Relaxed point defects in Sc2TiGa (P-3m1)

Each is one defect in a periodic cell, named by the atoms that it adds and removes. Nearby atoms may have rearranged, and its site needn't be the most stable one. Unless it was free, the lattice is the bulk crystal's, which may come from another functional.

One interstitial N atom (Ga18NSc36Ti18, net moment 8.1 μB), relaxed in r2SCAN with the lattice free:
73
Lattice="7.0965 -4.0944 -0.0471 -7.0673 12.3337 0.0728 -14.3093 8.2643 24.4572" pbc="T T T"
Sc -2.384 4.199 0.066
Ti 0.291 5.184 1.05
N 1.227 3.343 1.135
Ti 2.193 1.52 1.159
Ti -2.283 9.554 1.251
Ti -2.224 6.843 1.825
Ti -4.739 10.967 1.847
Ti -0.409 2.833 2.222
Ti -4.82 8.076 2.795
Ti 0.062 0.15 2.921
Ti -2.783 4.356 2.984
Sc -0.03 5.537 4.011
Sc -2.463 9.638 4.199
Sc -4.851 5.568 4.545
Ga 2.254 -1.268 4.574
Ga -2.437 6.888 4.59
Ga -0.091 2.804 4.82
Sc -2.373 4.163 5.966
Sc -4.825 8.355 6.058
Sc -7.213 12.324 6.088
Sc 2.327 -1.265 7.566
Ga -4.834 5.548 7.61
Sc -2.461 6.867 7.615
Ga -7.129 9.659 7.601
Ga -9.511 13.715 7.616
Sc -0.094 2.804 7.692
Sc -4.78 8.324 9.109
Sc -7.171 12.327 9.136
Sc -2.434 4.176 9.175
Sc -4.84 5.551 10.645
Ga -4.795 2.798 10.669
Ga -7.196 6.908 10.715
Ga -9.528 10.981 10.717
Sc -9.502 13.726 10.741
Sc -7.129 9.64 10.752
Sc -2.46 4.173 12.158
Sc -11.846 12.353 12.304
Sc -14.228 16.463 12.328
Sc -4.76 2.781 13.733
Sc -7.176 6.901 13.71
Ga -4.799 5.526 13.76
Ga -7.102 9.638 13.791
Sc -9.495 10.954 13.816
Ga -9.484 13.703 13.812
Sc -7.117 4.164 15.288
Sc -11.899 12.359 15.337
Sc -9.495 8.189 15.378
Ga -9.499 10.965 16.764
Ga -4.766 2.769 16.871
Ga -7.153 6.882 16.859
Sc -11.845 9.618 16.851
Sc -14.232 13.749 16.873
Sc -16.583 17.766 16.899
Sc -7.021 4.233 18.477
Sc -9.456 8.076 18.483
Sc -11.986 12.378 18.521
Sc -9.46 10.96 19.65
Ga -11.854 9.623 19.865
Ga -14.206 13.682 19.876
Ga -16.533 17.794 19.912
Sc -11.852 6.847 20.439
Sc -14.225 10.96 20.707
Ti -11.398 12.116 21.441
Ti -9.517 8.706 21.492
Ti -14.587 16.195 21.512
Ti -9.449 5.683 22.626
Ti -12.055 9.53 22.638
Ti -14.068 13.606 22.625
Ti -16.543 15.059 23.166
Ti -18.976 19.2 23.385
Ti -14.124 11.046 23.913
Sc -18.676 16.466 24.321
Sc -14.304 16.338 24.459
